Relaxed surfaces of Sc2SbS (P63/mmc)

Miller indices refer to the conventional cell with roughly a = 3.9 Å, c = 13.0 Å. A slab's termination, or an adsorbate's site, needn't be the most stable one. Unless it was free, the lattice is the bulk crystal's, which may come from another functional.

A (10-10) slab (8 S, 8 Sb and 16 Sc atoms), relaxed in r2SCAN:
32
Lattice="3.8684 0 0 0 13.1454 0 0 0 29.4174" pbc="T T F"
Sb 1.934 9.859 7.314
Sc 0 8.211 8.707
Sc 0 11.508 8.707
S 1.934 6.671 9.748
S 1.934 13.047 9.748
Sc 0 1.248 10.943
Sc 0 5.325 10.943
Sb 0 9.859 10.978
Sb 1.934 3.286 11.629
Sc 1.934 8.032 12.079
Sc 1.934 11.686 12.079
S 0 6.619 13.106
S 0 13.099 13.106
Sc 1.934 1.419 14.074
Sc 1.934 5.153 14.074
Sb 1.934 9.859 14.316
Sb 0 3.286 15.101
Sc 0 7.992 15.344
Sc 0 11.726 15.344
S 1.934 0.046 16.312
S 1.934 6.526 16.312
Sc 0 1.459 17.339
Sc 0 5.114 17.339
Sb 0 9.859 17.788
Sb 1.934 3.286 18.439
Sc 1.934 7.821 18.475
Sc 1.934 11.897 18.475
S 0 0.098 19.67
S 0 6.474 19.67
Sc 1.934 1.638 20.71
Sc 1.934 4.935 20.71
Sb 0 3.286 22.104

A (10-11) slab (16 S, 16 Sb and 32 Sc atoms), relaxed in r2SCAN:
64
Lattice="7.7369 0 0 1.9342 13.5656 0 0 0 27.8856" pbc="T T F"
Sb 3.908 10.002 7.497
Sb 7.698 10.001 7.496
S 7.735 0.029 7.626
Sc 1.934 8.14 8.505
Sc 5.804 8.099 8.53
Sc 1.829 0.888 9.039
Sc 5.908 0.891 9.042
Sc 1.934 11.439 9.039
S 3.864 6.401 9.191
S 7.741 6.377 9.187
Sc 5.803 11.365 9.222
Sc 1.945 4.799 10.022
Sc 5.793 4.791 10.012
Sb 3.866 2.642 10.052
Sb 7.74 2.667 10.286
S 3.847 12.564 10.692
S 7.758 12.565 10.693
Sb 5.804 9.24 11.109
Sb 1.933 9.273 11.063
Sc 3.86 7.212 11.756
Sc 7.746 7.212 11.756
Sc 3.868 0.223 12.031
Sc 7.737 0.187 12.125
S 1.934 5.574 12.421
S 5.803 5.572 12.398
Sc 3.865 10.755 12.605
Sc 7.74 10.757 12.605
Sc 3.869 3.888 12.963
Sc 7.737 3.905 13.014
Sb 1.945 1.802 13.503
Sb 5.792 1.802 13.503
S 5.802 11.933 13.918
S 1.935 11.889 13.967
Sb 3.858 8.454 14.383
Sb 7.747 8.455 14.382
Sc 1.934 6.368 14.923
Sc 5.803 6.351 14.871
Sc 3.872 13.067 15.281
Sc 7.733 13.065 15.281
S 3.869 4.682 15.465
S 7.736 4.684 15.488
Sc 5.802 10.07 15.761
Sc 1.935 10.034 15.854
Sc 1.943 3.044 16.129
Sc 5.794 3.044 16.13
Sb 3.869 0.983 16.823
Sb 7.736 1.016 16.777
S 3.889 11.258 17.193
S 7.716 11.257 17.193
Sb 5.8 7.589 17.6
Sb 1.936 7.614 17.833
Sc 3.858 5.457 17.864
Sc 7.747 5.465 17.874
S 1.938 3.855 18.694
S 5.798 3.879 18.699
Sc 1.934 12.457 18.663
Sc 3.974 9.368 18.846
Sc 7.631 9.365 18.843
Sc 5.803 12.383 18.846
Sc 3.868 2.116 19.38
Sc 7.736 2.157 19.355
S 5.804 10.228 20.259
Sb 1.894 0.254 20.389
Sb 5.842 0.255 20.389

A (20-21) slab (14 S, 14 Sb and 28 Sc atoms), relaxed in r2SCAN with the first 26 atoms held:
56
Lattice="3.8684 0 0 1.9342 26.5034 0 0 0 28.7902" pbc="T T F"
S 1.934 25.656 11.743
Sc 3.868 17.57 11.838
Sc 1.934 10.909 12.115
Sb 3.868 22.255 12.435
S 3.868 5.673 12.573
Sb 1.934 15.594 12.712
Sc 1.934 0.437 13.032
Sc 1.934 20.279 13.309
S 3.868 12.193 13.404
Sc 1.934 4.107 13.5
Sc 1.934 23.949 13.777
Sb 1.934 8.792 14.097
S 3.868 18.713 14.235
Sb 3.868 2.131 14.374
Sc 1.934 13.477 14.694
Sc 3.868 6.816 14.971
S 3.868 25.233 15.066
Sc 1.934 17.147 15.161
Sc 3.868 10.485 15.438
Sb 1.934 21.832 15.758
S 1.934 5.25 15.897
Sb 3.868 15.171 16.035
Sc 3.868 0.014 16.355
Sc 3.868 19.856 16.632
S 1.934 11.77 16.728
Sc 3.868 3.683 16.823
Sb 1.934 9.674 7.27
Sc 3.868 7.836 8.411
Sc 3.868 11.154 8.859
Sb 1.934 22.729 8.929
S 1.934 6.153 9.269
Sc 3.868 20.852 10.031
S 1.934 12.605 10.071
Sc 3.868 4.584 10.283
Sc 3.868 24.269 10.477
Sb 1.934 2.546 10.906
Sb 3.868 9.19 10.863
S 1.934 19.128 10.853
Sc 3.868 13.765 11.472
Sc 1.934 7.213 11.715
Sc 3.868 23.653 17
Sb 1.934 1.711 17.625
Sb 3.868 8.303 17.615
S 1.934 18.367 17.597
Sc 3.868 13.105 18.088
Sc 1.934 6.247 18.199
Sc 3.868 16.738 18.316
S 1.934 24.81 18.403
Sc 1.934 10.19 18.657
S 3.868 4.756 19.256
Sb 1.934 14.959 19.6
Sc 3.868 26.251 19.626
S 3.868 11.245 20.026
Sc 1.934 3.053 20.078
Sc 1.934 12.563 20.871
Sb 3.868 1.216 21.227

A (10-12) slab (8 S, 8 Sb and 16 Sc atoms), relaxed in r2SCAN with the first 11 atoms held:
32
Lattice="3.8684 0 0 0 14.7545 0 0 0 27.3367" pbc="T T F"
Sc 1.934 10.939 11.772
Sc 0 14.006 12.082
Sb 1.934 8.277 12.922
Sc 0 6.122 13.077
S 1.934 4.334 13.42
S 0 11.712 13.42
Sc 0 2.547 13.762
Sb 1.934 0.392 13.917
Sc 0 9.417 14.757
Sc 1.934 12.485 15.067
Sb 0 6.755 15.907
S 0 14.482 7.646
Sc 1.934 0.522 9.077
Sc 0 12.5 9.113
Sb 0 9.764 9.672
Sc 1.934 7.659 10.232
S 0 5.858 10.425
S 1.934 13.208 10.558
Sb 0 1.995 10.744
Sc 1.934 4.117 10.917
Sc 1.934 4.599 16.077
S 0 2.825 16.369
S 1.934 10.213 16.445
Sc 1.934 1.072 16.685
Sb 0 13.656 16.834
Sc 1.934 7.855 17.697
Sc 0 11.098 18.115
Sc 0 3.091 18.898
Sb 1.934 5.25 19.049
S 1.934 1.271 19.34
Sc 0 14.129 19.599
Sb 1.934 12.025 20.09
